Relaxed surfaces of SbP4O12 (P-1)

Miller indices refer to the conventional cell with roughly a = 7.4 Å, b = 7.9 Å, c = 10.0 Å, alpha = 95.2°, beta = 109.1°, gamma = 113.0°. A slab's termination, or an adsorbate's site, needn't be the most stable one. Unless it was free, the lattice is the bulk crystal's, which may come from another functional.

A (010) slab (48 O, 16 P and 4 Sb atoms), relaxed in RPBE with the first 34 atoms held:
68
Lattice="10.1177 0 0 -4.9899 14.1275 0 0 0 21.5445" pbc="T T F"
O 6.039 3.053 9.431
O 3.545 10.117 9.431
P 5.869 4.612 9.517
P 3.374 11.675 9.517
O 6.177 0.225 9.587
O 3.682 7.289 9.587
P 2.141 1.175 9.654
P -0.353 8.238 9.654
O 3.631 1.625 9.804
O 1.282 2.513 9.752
O 1.136 8.689 9.804
O -1.213 9.577 9.752
O 2.244 5.373 10.487
O -0.251 12.436 10.487
O -1.045 3.075 10.648
O -3.54 10.138 10.648
Sb 5.408 1.668 10.772
Sb 2.913 8.732 10.772
O 1.743 0.262 10.897
O -0.751 7.325 10.897
O 6.077 5.028 11.058
O 3.582 12.091 11.058
O 7.185 1.711 11.74
O 4.69 8.775 11.74
O 9.534 0.823 11.792
O 7.039 7.887 11.792
P 8.674 2.162 11.89
P 6.18 9.225 11.89
O 4.639 3.111 11.957
P 2.452 5.788 12.027
O 2.144 10.175 11.957
P -0.043 12.852 12.027
O 4.776 0.283 12.114
O 2.282 7.347 12.114
Sb -4.929 14.056 7.602
O 2.336 5.771 7.91
O -0.197 12.874 7.906
O -0.409 3.758 8.201
O 1.906 0.426 8.303
O -0.528 7.46 8.419
O 6.749 8.653 8.507
O -2.747 11.256 8.52
O 6.763 5.332 8.61
O 4.364 12.448 8.665
O 9.342 1.245 8.838
P -2.759 9.873 9.062
O 1.878 11.975 9.099
P 0.567 12.984 9.14
O 4.289 4.806 9.247
P 3.077 5.873 9.164
P -0.297 2.755 9.252
O 4.032 5.594 12.297
P -1.499 7.645 12.292
P 5.244 4.527 12.38
P 2.764 11.544 12.404
O 1.453 12.552 12.445
P 0.962 0.527 12.482
O -1.021 9.155 12.707
O 1.558 5.068 12.934
O -1.033 12.08 12.879
O 1.572 1.747 13.037
O -4.039 13.272 13.024
O 8.849 2.94 13.126
O 6.415 9.975 13.242
O -1.388 6.642 13.343
O 5.986 4.629 13.635
O 3.528 11.653 13.639
Sb -1.857 10.472 13.943

A (010) slab (48 O, 16 P and 4 Sb atoms), relaxed in RPBE with the first 37 atoms held:
68
Lattice="10.1177 0 0 -4.9899 14.1275 0 0 0 21.5445" pbc="T T F"
Sb -4.929 14.056 6.352
O 2.336 5.771 6.66
O -0.197 12.874 6.656
O -0.409 3.758 6.951
O 1.906 0.426 7.053
O -0.528 7.46 7.169
O 6.749 8.653 7.257
O -2.747 11.256 7.27
O 6.763 5.332 7.36
O 4.364 12.448 7.415
O 9.342 1.245 7.588
P -2.759 9.873 7.812
O 1.878 11.975 7.849
P 3.077 5.873 7.914
P 0.567 12.984 7.89
P -0.297 2.755 8.002
O 4.289 4.806 7.997
O 6.039 3.053 8.181
O 3.545 10.117 8.181
O 6.177 0.225 8.337
P 5.869 4.612 8.267
O 3.682 7.289 8.337
P 3.374 11.675 8.267
P 2.141 1.175 8.404
P -0.353 8.238 8.404
O 1.282 2.513 8.502
O -1.213 9.577 8.502
O 3.631 1.625 8.554
O 1.136 8.689 8.554
O 2.244 5.373 9.237
O -0.251 12.436 9.237
O -1.045 3.075 9.398
O -3.54 10.138 9.398
Sb 5.408 1.668 9.522
Sb 2.913 8.732 9.522
O 1.743 0.262 9.647
O -0.751 7.325 9.647
O 3.554 12.147 9.784
O 6.077 4.96 9.85
O 7.216 1.543 10.386
O 7.05 7.899 10.579
O 4.694 8.839 10.576
P 6.18 9.227 10.558
O 9.575 0.868 10.672
O 4.622 3.044 10.745
O 2.148 10.226 10.71
P 8.643 2.174 10.759
P 2.418 5.777 10.803
P -0.029 12.865 10.753
O 4.729 0.253 10.877
O 2.324 7.382 10.88
O 3.988 5.526 11.08
P -1.484 7.647 11.055
P 2.77 11.592 11.148
P 5.216 4.477 11.159
O 1.473 12.607 11.176
P 1.04 0.611 11.271
O -0.991 9.135 11.474
O -0.983 12.043 11.605
O 1.655 1.871 11.725
O 1.472 5.111 11.695
O 6.45 10.016 11.905
O -3.911 13.386 11.879
O 8.688 3.009 11.957
O -1.388 6.617 12.082
O 5.938 4.579 12.424
O 3.557 11.719 12.367
Sb -1.871 10.483 12.67

A (010) slab with H added as an adsorbate (1 H, 48 O, 16 P and 4 Sb atoms, net moment 1 μB), relaxed in RPBE with the first 37 atoms held:
69
Lattice="10.1177 0 0 -4.9899 14.1275 0 0 0 21.5445" pbc="T T F"
Sb -4.929 14.056 6.352
O 2.336 5.771 6.66
O -0.197 12.874 6.656
O -0.409 3.758 6.951
O 1.906 0.426 7.053
O -0.528 7.46 7.169
O 6.749 8.653 7.257
O -2.747 11.256 7.27
O 6.763 5.332 7.36
O 4.364 12.448 7.415
O 9.342 1.245 7.588
P -2.759 9.873 7.812
O 1.878 11.975 7.849
P 3.077 5.873 7.914
P 0.567 12.984 7.89
P -0.297 2.755 8.002
O 4.289 4.806 7.997
O 6.039 3.053 8.181
O 3.545 10.117 8.181
O 6.177 0.225 8.337
P 5.869 4.612 8.267
O 3.682 7.289 8.337
P 3.374 11.675 8.267
P 2.141 1.175 8.404
P -0.353 8.238 8.404
O 1.282 2.513 8.502
O -1.213 9.577 8.502
O 3.631 1.625 8.554
O 1.136 8.689 8.554
O 2.244 5.373 9.237
O -0.251 12.436 9.237
O -1.045 3.075 9.398
O -3.54 10.138 9.398
Sb 5.408 1.668 9.522
Sb 2.913 8.732 9.522
O 1.743 0.262 9.647
O -0.751 7.325 9.647
O 6.013 5.009 9.848
O 3.49 12.156 9.793
O 7.345 1.618 10.611
O 4.722 8.802 10.563
P 6.201 9.247 10.59
O 9.687 0.836 10.684
O 7.082 7.93 10.705
P 8.731 2.232 10.822
O 4.496 3.163 10.781
P 2.378 5.82 10.795
O 2.189 10.17 10.756
P -0.15 12.78 10.794
O 2.265 7.411 10.863
O 4.585 0.111 11.066
P -1.416 7.698 11.082
P 1.029 0.41 11.152
P 5.157 4.523 11.176
O 3.911 5.599 11.182
P 2.706 11.576 11.166
O 1.348 12.459 11.262
O -4.054 12.972 11.423
O -1.141 11.821 11.491
O 1.346 5.18 11.628
H -0.677 5.785 11.829
O -1.513 6.312 11.799
O -0.86 8.875 11.774
O 6.411 10.098 11.905
O -1.029 3.052 11.98
O 1.778 1.211 12.124
O 5.942 4.668 12.404
O 3.542 11.776 12.351
Sb -2.908 11.797 12.591

A (010) slab (48 O, 16 P and 4 Sb atoms), relaxed in RPBE with the first 37 atoms held:
68
Lattice="10.1177 0 0 -4.9899 14.1275 0 0 0 21.5445" pbc="T T F"
Sb -4.929 14.056 6.352
O 2.336 5.771 6.66
O -0.197 12.874 6.656
O -0.409 3.758 6.951
O 1.906 0.426 7.053
O -0.528 7.46 7.169
O 6.749 8.653 7.257
O -2.747 11.256 7.27
O 6.763 5.332 7.36
O 4.364 12.448 7.415
O 9.342 1.245 7.588
P -2.759 9.873 7.812
O 1.878 11.975 7.849
P 3.077 5.873 7.914
P 0.567 12.984 7.89
P -0.297 2.755 8.002
O 4.289 4.806 7.997
O 6.039 3.053 8.181
O 3.545 10.117 8.181
O 6.177 0.225 8.337
P 5.869 4.612 8.267
O 3.682 7.289 8.337
P 3.374 11.675 8.267
P 2.141 1.175 8.404
P -0.353 8.238 8.404
O 1.282 2.513 8.502
O -1.213 9.577 8.502
O 3.631 1.625 8.554
O 1.136 8.689 8.554
O 2.244 5.373 9.237
O -0.251 12.436 9.237
O -1.045 3.075 9.398
O -3.54 10.138 9.398
Sb 5.408 1.668 9.522
Sb 2.913 8.732 9.522
O 1.743 0.262 9.647
O -0.751 7.325 9.647
O 6.106 4.931 9.847
O 3.499 12.171 9.786
O 7.253 1.555 10.41
O 4.659 8.868 10.545
O 9.617 0.811 10.616
P 6.181 9.212 10.562
O 4.612 3.039 10.727
O 7.003 7.927 10.701
O 2.147 10.218 10.746
P 8.652 2.185 10.753
P 2.435 5.77 10.807
P -0.084 12.873 10.757
O 4.737 0.285 10.851
O 2.33 7.357 10.891
P 0.978 0.437 11.144
O 4.03 5.537 11.052
P 5.23 4.481 11.152
P -1.333 7.778 11.164
P 2.717 11.588 11.16
O 1.389 12.571 11.231
O -0.959 9.195 11.489
O -4.074 13.027 11.483
O -1.122 12.161 11.592
O 1.559 5.004 11.691
O 6.304 10.135 11.874
O 8.84 2.922 11.995
O -1.312 6.603 12.044
O 1.685 1.341 12.052
O 5.956 4.507 12.418
O 3.531 11.808 12.354
Sb -2.951 11.73 12.598

A (100) slab (48 O, 16 P and 4 Sb atoms), relaxed in r2SCAN with the first 22 atoms held:
68
Lattice="7.8527 0 0 -0.6273 9.9696 0 0 0 26.7403" pbc="T T F"
O 0.067 6.08 11.542
O 0.871 8.447 11.538
O 4.848 3.162 11.736
P 1.374 6.945 12.006
P 5.933 2.282 12.067
O 1.207 3.253 12.088
O 5.118 8.44 12.332
O 5.411 0.928 12.719
O 6.876 2.835 13.259
O 4.456 5.726 13.294
P 5.358 9.538 13.267
O 1.466 6.886 13.446
P 0.564 3.074 13.474
O 6.899 9.776 13.481
O 1.138 1.715 14.021
O 0.804 4.172 14.409
P 0.617 0.36 14.673
P 4.548 5.667 14.734
O 4.715 9.359 14.652
O 1.074 9.45 15.004
O 5.051 4.165 15.203
O 5.855 6.532 15.198
O 1.913 6.608 6.336
O 7.064 8.225 7.248
O 3.297 2.245 7.388
O 1.813 4.324 7.41
P 2.45 5.752 7.368
P 2.255 2.911 8.134
O 0.836 2.189 8.36
O 3.473 5.989 8.393
P 7.315 8.154 8.666
O -0.042 6.598 9.079
O 0.837 8.942 9.066
O 2.48 3.309 9.659
O 6.301 8.526 9.73
O -0.218 4.251 9.859
P 7.223 5.678 10.206
Sb 0.768 2.57 10.296
O 5.743 5.813 10.371
Sb 4.393 7.508 10.39
P 1.454 9.41 10.436
O 2.938 9.39 10.377
O 1.505 0.811 10.818
O 6.925 1.816 10.957
O 2.499 6.571 11.072
O 3.424 6.041 15.668
O 7.477 0.826 15.784
O 5.045 1.831 15.922
P 4.468 3.202 16.304
Sb 5.781 0.072 16.444
O 2.984 3.222 16.363
Sb 1.529 5.104 16.35
O 0.179 6.799 16.37
P 6.552 6.934 16.534
O 6.141 8.361 16.881
O 7.474 4.086 17.01
O 3.443 9.303 17.081
O 5.085 3.669 17.674
O 5.964 6.014 17.662
P 6.46 4.458 18.074
O 2.449 6.623 18.347
O 5.714 0.453 18.381
P 3.667 9.701 18.607
O 4.109 8.288 19.33
O 3.253 0.398 19.352
P 3.472 6.86 19.372
O 6.711 4.387 19.492
O 4.009 6.004 20.404

A (001) slab (48 O, 16 P and 4 Sb atoms), relaxed in r2SCAN with the first 42 atoms held:
68
Lattice="7.176 0 0 -3.1109 7.2102 0 0 0 34.4256" pbc="T T F"
O 3.045 2.262 11.673
O 2.042 6.455 11.96
P 1.553 2.278 12.145
O 0.935 3.622 12.06
P 2.37 6.858 13.327
O 4.972 1.107 13.628
O 1.586 1.738 13.587
O 3.868 6.804 13.674
O 5.579 3.577 13.889
O 1.668 5.93 14.387
P 5.427 2.33 14.584
O -0.725 6.565 14.575
Sb 0.903 0.545 14.993
O -0.579 1.736 15.412
P 0.445 5.97 15.403
O 4.204 2.37 15.6
O 0.293 4.723 16.097
O 2.004 1.496 16.312
O 4.286 6.563 16.399
O 0.899 7.194 16.359
P 3.501 1.442 16.66
P 4.319 6.022 17.842
O 4.937 4.678 17.927
O 3.83 1.845 18.026
O 2.827 6.038 18.314
O -2.083 7.044 18.735
O -0.514 1.792 19.016
O 0.904 4.56 19.056
P 2.115 5.183 19.535
Sb 4.952 3.13 19.623
P 0.612 1.077 19.711
O 1.823 1.701 20.19
O 3.241 4.468 20.23
O 1.699 6.427 20.511
O 7.076 0.222 20.932
O -1.103 4.415 21.22
O 4.966 1.582 21.319
P 5.584 0.238 21.404
P -0.774 4.818 22.586
O 2.506 6.908 22.847
O 0.723 4.764 22.934
O -1.283 6.277 22.887
O 3.682 1.125 7.238
P 3.639 0.897 8.676
O 2.132 0.81 9.223
O 1.3 6.883 9.201
O 4.226 2.147 9.487
O 4.321 6.436 9.862
O 2.698 4.113 9.964
P -1.733 7.198 10.375
P 3.8 3.246 10.544
Sb 0.929 5.288 10.45
O 4.996 3.838 11.133
O 0.783 1.231 11.273
O -0.65 6.576 11.258
O 2.396 1.514 23.301
O -1.449 3.869 23.659
O 3.323 4.434 23.859
P 2.217 0.238 23.951
Sb 1.867 5.75 24.243
P 4.507 3.861 24.699
O 0.274 6.832 24.792
O 0.955 0.215 24.907
O 4.383 2.587 25.364
O 4.939 5.049 25.69
O 2.882 6.538 25.755
P -2.757 6.509 26.079
O -2.395 6.917 27.414

A (100) slab (72 O, 24 P and 6 Sb atoms), relaxed in r2SCAN with the first 42 atoms held:
102
Lattice="7.8527 0 0 -0.6273 9.9696 0 0 0 32.8597" pbc="T T F"
O 5.411 0.928 12.719
O 6.876 2.835 13.259
O 4.456 5.726 13.294
P 5.358 9.538 13.267
O 1.466 6.886 13.446
P 0.564 3.074 13.474
O 6.899 9.776 13.481
O 1.138 1.715 14.021
O 0.804 4.172 14.409
P 0.617 0.36 14.673
P 4.548 5.667 14.734
O 4.715 9.359 14.652
O 1.074 9.45 15.004
O 5.051 4.165 15.203
O 5.855 6.532 15.198
O 3.446 6.034 15.689
O 7.46 0.818 15.759
O 4.955 1.813 15.931
P 4.446 3.221 16.294
Sb 5.78 0.1 16.43
O 2.967 3.287 16.358
Sb 1.54 5.085 16.43
O 0.113 6.882 16.501
P 6.487 6.948 16.566
O 5.977 8.356 16.929
O 3.472 9.351 17.101
O 7.486 4.135 17.171
O 5.077 3.637 17.661
O 5.881 6.004 17.657
O 2.005 0.72 17.856
P 6.384 4.502 18.126
O 6.217 0.811 18.208
P 2.463 9.809 18.187
O 2.275 5.997 18.451
O 1.941 8.455 18.839
O 4.033 0.393 19.379
O 1.613 3.284 19.413
P 2.515 7.096 19.386
P 5.574 0.631 19.593
O 6.476 4.443 19.566
O 4.056 7.334 19.6
O 5.521 9.242 20.141
O 1.86 6.576 6.212
O 1.732 4.321 7.337
P 2.381 5.75 7.275
O 7.127 8.416 7.306
O 3.223 2.244 7.382
P 2.185 2.943 8.103
O 3.382 5.995 8.315
O 0.769 2.226 8.37
P -0.444 8.275 8.713
O -0.046 6.667 9.039
O 0.993 8.959 9.107
O 2.427 3.389 9.617
O 6.463 8.668 9.827
O 7.57 4.322 9.876
P 7.267 5.781 10.218
Sb 0.739 2.645 10.295
Sb 4.456 7.676 10.334
O 5.811 5.995 10.5
P 1.537 9.515 10.475
O 3.023 9.561 10.462
O 1.501 0.883 10.811
O 6.9 1.861 10.937
O 2.686 6.748 11.137
O 0.259 6.138 11.472
O 0.985 8.541 11.591
O 4.808 3.169 11.762
P 1.489 7.045 12.016
P 5.917 2.302 12.06
O 1.202 3.289 12.096
O 5.09 8.431 12.318
O 5.842 1.738 20.542
P 1.591 3.125 20.844
O 1.878 6.88 20.764
P 5.015 7.867 20.8
O 6.124 7.001 21.098
O 2.095 1.628 21.269
O 2.82 4.031 21.388
O 0.393 3.422 21.723
O 4.032 8.308 21.923
O 1.579 9.286 22.049
O 0.057 0.608 22.398
P 1.542 0.655 22.385
O 5.122 4.174 22.36
Sb 6.476 2.493 22.526
P 3.666 4.388 22.642
Sb 2.341 7.524 22.564
O 4.47 1.501 23.032
O 3.363 5.847 22.984
O 0.653 6.781 23.242
O 2.086 1.211 23.753
O 3.126 3.502 23.821
P 3.524 1.895 24.146
O 7.551 4.174 24.544
O 2.31 7.943 24.49
P 0.894 7.226 24.757
O 1.348 5.848 25.522
O -0.144 7.926 25.478
O 3.805 1.753 25.554
P 0.698 4.42 25.585
O 1.22 3.593 26.648

A (010) slab (96 O, 32 P and 8 Sb atoms), relaxed in r2SCAN with the first 66 atoms held:
136
Lattice="9.941 0 0 -4.4044 13.5021 0 0 0 28.1813" pbc="T T F"
O 1.735 0.318 10.653
O -0.467 7.069 10.653
O 5.649 5.082 10.889
O 3.447 11.833 10.889
O 9.375 0.752 11.538
O 7.021 1.479 11.507
O 7.173 7.503 11.538
O 4.819 8.23 11.507
P 8.455 2.008 11.724
P 6.253 8.759 11.724
O 4.518 0.284 11.794
P 2.485 5.504 11.822
O 2.316 7.035 11.794
P 0.283 12.255 11.822
O 4.663 3.015 11.893
O 2.461 9.766 11.893
P 0.972 0.49 12.098
P -1.23 7.241 12.098
P 5.183 4.422 12.297
P 2.981 11.173 12.297
O 1.384 4.779 12.46
O -0.818 11.53 12.46
O 1.435 1.816 12.642
O 3.856 5.264 12.566
O -0.767 8.567 12.642
O 1.654 12.015 12.566
O -1.176 5.978 12.805
O -3.379 12.729 12.805
O 8.615 2.655 13.052
O 6.413 9.406 13.052
O 6.143 4.583 13.358
O 3.941 11.334 13.358
Sb 0.605 3.336 14.091
Sb -1.597 10.087 14.091
O 5.009 2.089 14.823
O 2.806 8.84 14.823
O 2.537 4.017 15.129
O 0.335 10.768 15.129
O 2.387 0.694 15.376
O 0.185 7.445 15.376
O -0.225 4.856 15.539
O -2.427 11.607 15.539
O 7.296 1.409 15.615
O 5.093 8.16 15.615
O -0.174 1.894 15.721
O -2.376 8.645 15.721
P 5.969 2.25 15.884
P 3.766 9.001 15.884
P 0.239 6.183 16.083
P -1.963 12.934 16.083
O 6.489 3.657 16.289
O 4.287 10.408 16.289
P 8.667 1.168 16.359
O 6.634 6.388 16.387
P 6.464 7.919 16.359
O 4.432 13.14 16.387
P 2.697 4.664 16.457
P 0.494 11.415 16.457
O 1.777 5.92 16.644
O -0.425 12.671 16.644
O 4.13 5.193 16.674
O 1.928 11.944 16.674
O 5.503 1.59 17.293
O 3.3 8.341 17.293
O -0.524 6.354 17.528
O -2.726 13.105 17.528
O 0.04 12.21 7.841
Sb -3.561 12.665 7.785
O 2.192 5.435 7.887
O -0.73 3.324 7.956
O -0.286 7.514 8.13
O 6.744 9.117 8.125
O 2.226 0.566 8.279
O 2.359 11.695 8.632
O 9.49 0.858 8.737
O 4.511 4.833 8.672
O 7.023 5.333 8.769
O 4.843 11.836 8.838
P 3.17 5.628 8.924
P 0.959 12.43 8.927
P -0.386 2.369 8.979
O -2.452 11.417 8.981
P -2.554 9.87 9.184
O 5.801 0.368 9.288
O 3.626 7.076 9.306
O 6.039 3.055 9.438
P 5.933 4.625 9.386
P -0.157 8.077 9.45
O 3.72 9.761 9.415
P 3.625 11.273 9.441
O 1.182 2.547 9.53
P 2.171 1.359 9.569
O -1.119 9.388 9.705
O 3.526 1.973 9.824
O 1.25 8.695 9.811
O 0.529 11.762 10.331
O 8.82 2.812 10.411
O 2.702 4.996 10.355
Sb 5.302 1.711 10.629
Sb 3.014 8.385 10.613
O 6.567 9.812 10.596
O 2.383 3.612 17.586
Sb 5.936 5.038 17.569
Sb 3.647 11.712 17.552
O 6.248 8.427 17.826
O 0.129 10.611 17.771
O 8.42 1.662 17.85
O 7.699 4.728 18.37
O 5.423 11.45 18.357
O 0.127 4.035 18.476
P -3.162 12.064 18.612
P 5.325 2.15 18.74
P -0.834 5.346 18.731
O 2.911 10.368 18.744
O -2.174 10.876 18.651
O 5.23 3.663 18.766
P 3.017 8.798 18.795
O 5.323 6.347 18.875
O 3.149 13.056 18.893
P 1.563 3.553 18.997
O 1.46 2.007 19.2
P -0.605 11.054 19.203
P 7.99 0.994 19.254
O 4.107 1.587 19.344
P 5.779 7.795 19.258
O 1.927 8.091 19.412
O -0.541 12.565 19.445
O 6.591 1.728 19.549
O 4.439 8.59 19.509
O -3.217 12.858 19.902
O 2.205 4.307 20.057
O -0.705 5.909 20.052
O -0.262 10.1 20.225
O 8.91 1.214 20.341
O 6.758 7.988 20.295
Sb 2.569 0.758 20.396

A (010) slab (96 O, 32 P and 8 Sb atoms), relaxed in r2SCAN with the first 58 atoms held:
136
Lattice="9.941 0 0 -4.4044 13.5021 0 0 0 28.1813" pbc="T T F"
O 9.375 0.752 11.538
O 7.021 1.479 11.507
O 7.173 7.503 11.538
O 4.819 8.23 11.507
P 8.455 2.008 11.724
P 6.253 8.759 11.724
O 4.518 0.284 11.794
P 2.485 5.504 11.822
O 2.316 7.035 11.794
P 0.283 12.255 11.822
O 4.663 3.015 11.893
O 2.461 9.766 11.893
P 0.972 0.49 12.098
P -1.23 7.241 12.098
P 5.183 4.422 12.297
P 2.981 11.173 12.297
O 1.384 4.779 12.46
O -0.818 11.53 12.46
O 1.435 1.816 12.642
O 3.856 5.264 12.566
O -0.767 8.567 12.642
O 1.654 12.015 12.566
O -1.176 5.978 12.805
O -3.379 12.729 12.805
O 8.615 2.655 13.052
O 6.413 9.406 13.052
O 6.143 4.583 13.358
O 3.941 11.334 13.358
Sb 0.605 3.336 14.091
Sb -1.597 10.087 14.091
O 5.009 2.089 14.823
O 2.806 8.84 14.823
O 2.537 4.017 15.129
O 0.335 10.768 15.129
O 2.387 0.694 15.376
O 0.185 7.445 15.376
O -0.225 4.856 15.539
O -2.427 11.607 15.539
O 7.296 1.409 15.615
O 5.093 8.16 15.615
O -0.174 1.894 15.721
O -2.376 8.645 15.721
P 5.969 2.25 15.884
P 3.766 9.001 15.884
P 0.239 6.183 16.083
P -1.963 12.934 16.083
O 6.489 3.657 16.289
O 4.287 10.408 16.289
P 8.667 1.168 16.359
O 6.634 6.388 16.387
P 6.464 7.919 16.359
O 4.432 13.14 16.387
P 2.697 4.664 16.457
P 0.494 11.415 16.457
O 1.777 5.92 16.644
O -0.425 12.671 16.644
O 4.13 5.193 16.674
O 1.928 11.944 16.674
O 0.013 12.222 7.849
Sb -3.574 12.702 7.787
O 2.203 5.419 7.882
O -0.737 3.312 7.952
O -0.296 7.576 8.12
O 6.751 9.175 8.111
O 2.227 0.598 8.276
O 2.328 11.673 8.627
O 4.523 4.841 8.683
O 9.505 0.858 8.752
O 7.033 5.346 8.802
O 4.803 11.84 8.781
P 3.174 5.626 8.925
P 0.945 12.429 8.928
P -0.381 2.374 8.985
O -2.486 11.469 9.016
P -2.562 9.918 9.188
O 5.801 0.364 9.29
O 3.615 7.078 9.302
O 6.05 3.061 9.446
P 5.94 4.629 9.403
P -0.169 8.136 9.442
O 3.721 9.753 9.405
P 3.61 11.265 9.421
O 1.184 2.568 9.533
P 2.181 1.385 9.567
O -1.116 9.455 9.694
O 3.538 2.001 9.812
O 1.248 8.721 9.817
O 0.524 11.762 10.334
O 8.822 2.813 10.411
O 2.702 4.996 10.355
Sb 5.303 1.712 10.629
O -0.513 7.142 10.637
Sb 3.012 8.388 10.612
O 6.56 9.815 10.596
O 1.763 0.354 10.663
O 5.646 5.073 10.91
O 3.451 11.825 10.871
O 5.499 1.598 17.311
O 3.303 8.351 17.271
O -0.478 6.281 17.545
O -2.754 13.07 17.518
O 2.39 3.609 17.585
Sb 5.938 5.035 17.57
Sb 3.646 11.711 17.552
O 8.426 1.661 17.848
O 6.248 8.427 17.826
O 0.128 10.61 17.77
O 7.702 4.702 18.365
O 5.412 11.422 18.369
O 0.124 3.968 18.487
O -2.175 10.855 18.649
P -3.172 12.038 18.614
P -0.823 5.287 18.739
O 2.899 10.363 18.735
P 5.34 2.158 18.76
O 5.229 3.67 18.776
P 3.01 8.794 18.779
O 5.334 6.345 18.879
O 3.148 13.059 18.891
P 1.571 3.506 18.993
O 1.494 1.954 19.165
P -0.611 11.05 19.197
P 8.005 0.994 19.253
P 5.776 7.798 19.257
O 4.147 1.584 19.4
O 1.917 8.077 19.379
O -0.556 12.565 19.429
O 4.427 8.582 19.498
O 6.621 1.75 19.554
O -3.218 12.825 19.906
O 2.198 4.248 20.07
O -0.696 5.847 20.061
O -0.255 10.111 20.229
O 8.937 1.202 20.332
O 6.746 8.004 20.299
Sb 2.582 0.721 20.395

A (001) slab (48 O, 16 P and 4 Sb atoms), relaxed in r2SCAN with the first 42 atoms held:
68
Lattice="7.1012 0 0 -2.9839 7.1347 0 0 0 34.4118" pbc="T T F"
O 3.128 2.083 11.672
O 2.164 6.322 11.908
O 1.083 3.528 12.143
P 1.648 2.155 12.187
P 2.513 6.657 13.291
O 1.707 1.599 13.626
O 4.02 6.613 13.602
O 4.957 0.954 13.669
O 5.585 3.431 13.919
O 1.859 5.655 14.32
O -0.529 6.295 14.54
P 5.44 2.18 14.617
Sb 0.985 0.368 14.986
O -0.485 1.576 15.433
P 0.647 5.691 15.355
O 4.228 2.216 15.653
O 0.502 4.44 16.054
O 4.38 6.272 16.347
O 1.13 6.917 16.304
O 2.067 1.258 16.37
P 3.574 1.214 16.682
O 5.004 4.343 17.83
P 4.439 5.716 17.786
O 3.923 1.548 18.065
O 2.959 5.788 18.3
O -1.813 6.686 18.68
O -0.346 1.53 18.954
O 1.016 4.319 19.028
P 2.233 4.931 19.519
Sb 5.053 2.869 19.59
P 0.771 0.807 19.661
O 1.989 1.419 20.152
O 3.35 4.208 20.226
O 1.833 6.187 20.5
O -2.939 7.084 20.879
O -0.919 4.19 21.115
P 5.666 0.022 21.394
O 5.101 1.395 21.35
P -0.57 4.524 22.498
O 0.937 4.48 22.81
O 2.741 6.6 22.833
O -1.11 5.956 22.876
O 3.629 1.016 7.208
P 3.611 0.75 8.638
O 1.349 6.601 9.098
O 2.117 0.718 9.229
O 4.285 1.931 9.485
O 4.329 6.312 9.891
O 2.788 3.923 9.954
P -1.621 7.038 10.384
P 3.889 3.049 10.533
Sb 1.035 5.098 10.457
O 5.098 3.63 11.104
O -0.536 6.388 11.247
O 0.82 1.157 11.313
O 2.431 1.263 23.318
O -1.197 3.518 23.544
O 3.504 4.067 23.781
P -0.7 7.108 23.951
Sb 2.067 5.398 24.18
P 4.696 3.482 24.599
O 0.488 6.482 24.752
O -1.93 7.063 24.947
O 4.59 2.191 25.235
O 5.135 4.65 25.609
O 3.054 6.097 25.75
P -2.511 6.08 26.074
O -2.153 6.427 27.426

A (100) slab (48 O, 16 P and 4 Sb atoms), relaxed in r2SCAN with the first 34 atoms held:
68
Lattice="7.7335 0 0 -0.7782 9.9105 0 0 0 28.9396" pbc="T T F"
O -0.088 6.015 11.522
O 0.715 8.387 11.513
O 4.681 3.106 11.729
P 5.779 2.229 12.043
O 1.141 3.321 12.046
P 1.225 6.884 11.992
O 4.998 8.329 12.294
O 5.278 0.859 12.686
O 6.724 2.771 13.248
O 4.371 5.711 13.226
P 5.172 9.447 13.225
P 0.519 3.102 13.438
O 1.32 6.837 13.437
O 6.701 9.778 13.415
O 1.191 1.779 13.977
O 0.693 4.22 14.369
P 0.69 0.409 14.62
O 4.55 9.228 14.617
P 4.466 5.665 14.671
O 1.01 9.443 14.934
O 4.976 4.162 15.15
O 5.779 6.533 15.141
O 3.368 6.043 15.631
O 7.413 0.851 15.713
O 4.875 1.793 15.818
O 2.854 3.233 16.21
P 4.339 3.19 16.202
Sb 5.731 0.107 16.375
Sb 1.476 5.062 16.375
O 0.097 6.892 16.539
P 6.346 6.935 16.548
O 5.81 8.331 16.931
O 3.272 9.273 17.036
O 7.317 4.081 17.118
O 6.884 8.44 7.307
P -0.616 8.314 8.731
O -0.179 6.777 9.121
O 0.755 9.109 9.137
O 7.326 4.359 9.697
O 6.075 8.717 9.765
P 6.952 5.74 10.148
Sb 0.744 2.593 10.216
O 5.472 5.939 10.336
Sb 4.223 7.651 10.373
O 2.833 9.437 10.541
P 1.338 9.46 10.576
O 6.764 1.82 10.926
O 1.553 0.859 11.059
O 2.377 6.55 11.066
O 4.911 3.607 17.602
O 5.707 5.957 17.587
O 1.987 0.636 17.911
O 6.093 0.817 18.147
P 6.21 4.477 18.084
O 2.059 5.672 18.224
P 2.272 9.601 18.188
O 1.71 8.169 18.59
P 2.199 6.806 19.275
O 3.99 0.115 19.408
O 3.769 7.046 19.378
O 6.351 4.437 19.528
P 5.567 0.399 19.575
O 5.378 8.84 19.786
O 1.498 6.527 20.523
O 5.869 1.361 20.609
P 4.705 7.601 20.575
O 5.748 6.591 20.909
O 3.917 8.056 21.75
